Relaxed structures: Pm-3m AuZn(100) on Pa-3 MgSe2(100)

4 cells of AuZn(100) on 1 of MgSe2(100), with [001] along [010]; the film is strained by +2.6% and +2.6% in the plane and −4.5% along its normal. The learned potential PET-MAD placed the film on the substrate, for up to three pairs of terminations. DFT then relaxed up to 6 Å on each side of the interface, with the rest of the substrate held and the rest of the film rigid, and the same atoms of each slab alone.

The interface (16 Au, 12 Mg, 24 Se and 16 Zn atoms), relaxed in r2SCAN+rVV10:
68
Lattice="6.4411 0 0 0 6.4411 0 0 0 44.8" pbc="T T F"
Se 5.731 0.814 7.134
Se 3.928 4.031 7.13
Mg 3.337 0.027 8.06
Mg 6.322 3.251 8.061
Se 2.534 2.607 8.451
Se 0.686 5.831 8.454
Se 5.732 2.509 10.485
Se 3.929 5.727 10.486
Mg 3.185 3.2 11.077
Mg 0.034 6.424 11.08
Se 2.534 0.686 11.805
Se 0.686 3.907 11.805
Se 5.755 0.686 13.653
Se 3.907 3.907 13.653
Mg 3.22 0 14.34
Mg 0 3.22 14.34
Se 2.534 2.534 15.026
Se 0.686 5.755 15.026
Se 5.755 2.534 16.874
Se 3.907 5.755 16.874
Mg 0 0 17.56
Mg 3.22 3.22 17.56
Se 2.534 0.686 18.246
Se 0.686 3.907 18.246
Se 5.787 0.712 20.109
Se 4.005 3.93 20.069
Mg 0.067 3.225 20.848
Mg 3.292 6.434 20.871
Se 2.608 2.55 21.415
Se 0.748 5.768 21.444
Se 6.303 2.723 23.528
Mg 3.899 3.435 23.453
Se 3.674 5.966 23.609
Mg 6.116 0.197 23.655
Se 2.866 2.904 25.697
Se 0.638 5.862 25.873
Zn 0.406 3.336 25.962
Zn 3.152 5.489 26.1
Zn 5.827 0.829 27.442
Zn 2.868 1.445 27.637
Au 4.856 3.332 27.606
Au 3.984 5.846 28.545
Au 0.81 2.586 28.726
Au 1.032 5.556 28.981
Zn 2.875 3.78 29.71
Zn 5.526 4.165 30.096
Zn 5.642 0.845 30.173
Zn 2.43 1.027 30.191
Au 3.94 5.729 31.601
Au 4.067 2.514 31.657
Au 0.756 2.572 31.653
Au 0.818 5.718 31.745
Zn 2.417 0.908 33.146
Zn 5.637 0.908 33.146
Zn 2.417 4.128 33.146
Zn 5.637 4.128 33.146
Au 0.807 2.518 34.614
Au 4.028 2.518 34.614
Au 0.807 5.738 34.614
Au 4.028 5.738 34.614
Zn 2.413 0.904 36.243
Zn 5.634 0.904 36.243
Zn 2.413 4.125 36.243
Zn 5.634 4.125 36.243
Au 0.801 2.511 37.562
Au 4.022 2.511 37.562
Au 0.801 5.731 37.562
Au 4.022 5.731 37.562

The strained slab of Pm-3m AuZn(100) alone (16 Au and 16 Zn atoms), relaxed in r2SCAN+rVV10:
32
Lattice="6.4411 0 0 0 6.4411 0 0 0 24" pbc="T T F"
Zn 2.719 0.776 6.849
Zn 5.851 4.022 6.823
Zn 3.129 4.46 6.808
Zn 6.253 1.191 6.864
Au 1.456 2.797 7.941
Au 1.09 5.65 8.024
Au 4.309 2.452 8.124
Au 4.659 5.992 8.179
Zn 2.746 0.918 9.727
Zn 6.221 1.121 9.731
Zn 6.033 4.108 9.715
Zn 2.934 4.314 9.711
Au 4.431 2.568 11.165
Au 1.326 2.675 11.172
Au 1.201 5.78 11.163
Au 4.53 5.879 11.168
Zn 2.874 1.006 12.688
Zn 6.095 1.006 12.688
Zn 2.874 4.227 12.688
Zn 6.095 4.227 12.688
Au 1.265 2.616 14.155
Au 4.485 2.616 14.155
Au 1.265 5.837 14.155
Au 4.485 5.837 14.155
Zn 2.87 1.003 15.785
Zn 6.091 1.003 15.785
Zn 2.87 4.223 15.785
Zn 6.091 4.223 15.785
Au 1.258 2.61 17.104
Au 4.479 2.61 17.104
Au 1.258 5.83 17.104
Au 4.479 5.83 17.104

The interface (16 Au, 12 Mg, 24 Se and 16 Zn atoms), relaxed in r2SCAN+rVV10:
68
Lattice="6.4411 0 0 0 6.4411 0 0 0 43.2" pbc="T T F"
Se 5.731 0.814 6.64
Se 3.928 4.031 6.636
Mg 3.337 0.027 7.566
Mg 6.322 3.251 7.566
Se 2.534 2.607 7.957
Se 0.686 5.831 7.96
Se 5.732 2.509 9.991
Se 3.929 5.727 9.992
Mg 3.185 3.2 10.583
Mg 0.034 6.424 10.586
Se 2.534 0.686 11.311
Se 0.686 3.907 11.311
Se 5.755 0.686 13.159
Se 3.907 3.907 13.159
Mg 3.22 0 13.846
Mg 0 3.22 13.846
Se 2.534 2.534 14.532
Se 0.686 5.755 14.532
Se 5.755 2.534 16.38
Se 3.907 5.755 16.38
Mg 0 0 17.066
Mg 3.22 3.22 17.066
Se 2.534 0.686 17.752
Se 0.686 3.907 17.752
Se 5.76 0.677 19.59
Se 3.904 3.898 19.589
Mg 0.003 3.215 20.269
Mg 3.219 6.436 20.268
Se 2.539 2.534 20.982
Se 0.683 5.754 20.982
Se 5.743 2.518 22.769
Se 3.922 5.739 22.768
Mg 6.396 0.024 23.531
Mg 3.268 3.244 23.53
Se 2.547 0.689 24.148
Se 0.678 3.911 24.146
Au 6.35 0.177 26.42
Au 3.319 3.397 26.419
Au 6.326 3.097 26.456
Au 3.352 6.317 26.454
Zn 1.735 1.643 27.697
Zn 1.498 4.869 27.697
Zn 4.722 1.654 27.9
Zn 4.951 4.87 27.9
Au 0.073 3.188 29.312
Au 3.163 6.408 29.312
Au 0.075 0.065 29.391
Au 3.155 3.286 29.391
Zn 4.817 1.616 30.802
Zn 4.857 4.834 30.802
Zn 1.643 1.617 30.868
Zn 1.59 4.839 30.868
Au 0.007 0.003 32.346
Au 3.227 0.003 32.346
Au 0.007 3.224 32.346
Au 3.227 3.224 32.346
Zn 1.618 1.615 33.774
Zn 4.838 1.615 33.774
Zn 1.618 4.836 33.774
Zn 4.838 4.836 33.774
Au 0.007 0.003 35.372
Au 3.227 0.003 35.372
Au 0.007 3.223 35.372
Au 3.227 3.223 35.372
Zn 1.616 1.615 36.599
Zn 4.837 1.615 36.599
Zn 1.616 4.835 36.599
Zn 4.837 4.835 36.599

The strained slab of Pm-3m AuZn(100) alone (16 Au and 16 Zn atoms), relaxed in r2SCAN+rVV10:
32
Lattice="6.4411 0 0 0 6.4411 0 0 0 24" pbc="T T F"
Au 0.177 0.211 6.883
Au 6.248 3.033 6.869
Au 3.39 3.375 6.921
Au 3.063 6.321 6.936
Zn 1.436 4.672 8.093
Zn 5.005 5.004 8.119
Zn 4.695 1.47 8.238
Zn 1.747 1.79 8.207
Au 0.077 0.039 9.861
Au 6.399 3.192 9.86
Au 3.292 3.292 9.887
Au 3.164 6.356 9.886
Zn 1.646 1.645 11.326
Zn 4.816 1.575 11.322
Zn 4.881 4.87 11.344
Zn 1.58 4.796 11.351
Au 0.008 0.001 12.864
Au 3.228 0.001 12.864
Au 0.008 3.222 12.864
Au 3.228 3.222 12.864
Zn 1.619 1.614 14.292
Zn 4.84 1.614 14.292
Zn 1.619 4.834 14.292
Zn 4.84 4.834 14.292
Au 0.008 0.001 15.89
Au 3.229 0.001 15.89
Au 0.008 3.222 15.89
Au 3.229 3.222 15.89
Zn 1.617 1.613 17.117
Zn 4.838 1.613 17.117
Zn 1.617 4.833 17.117
Zn 4.838 4.833 17.117
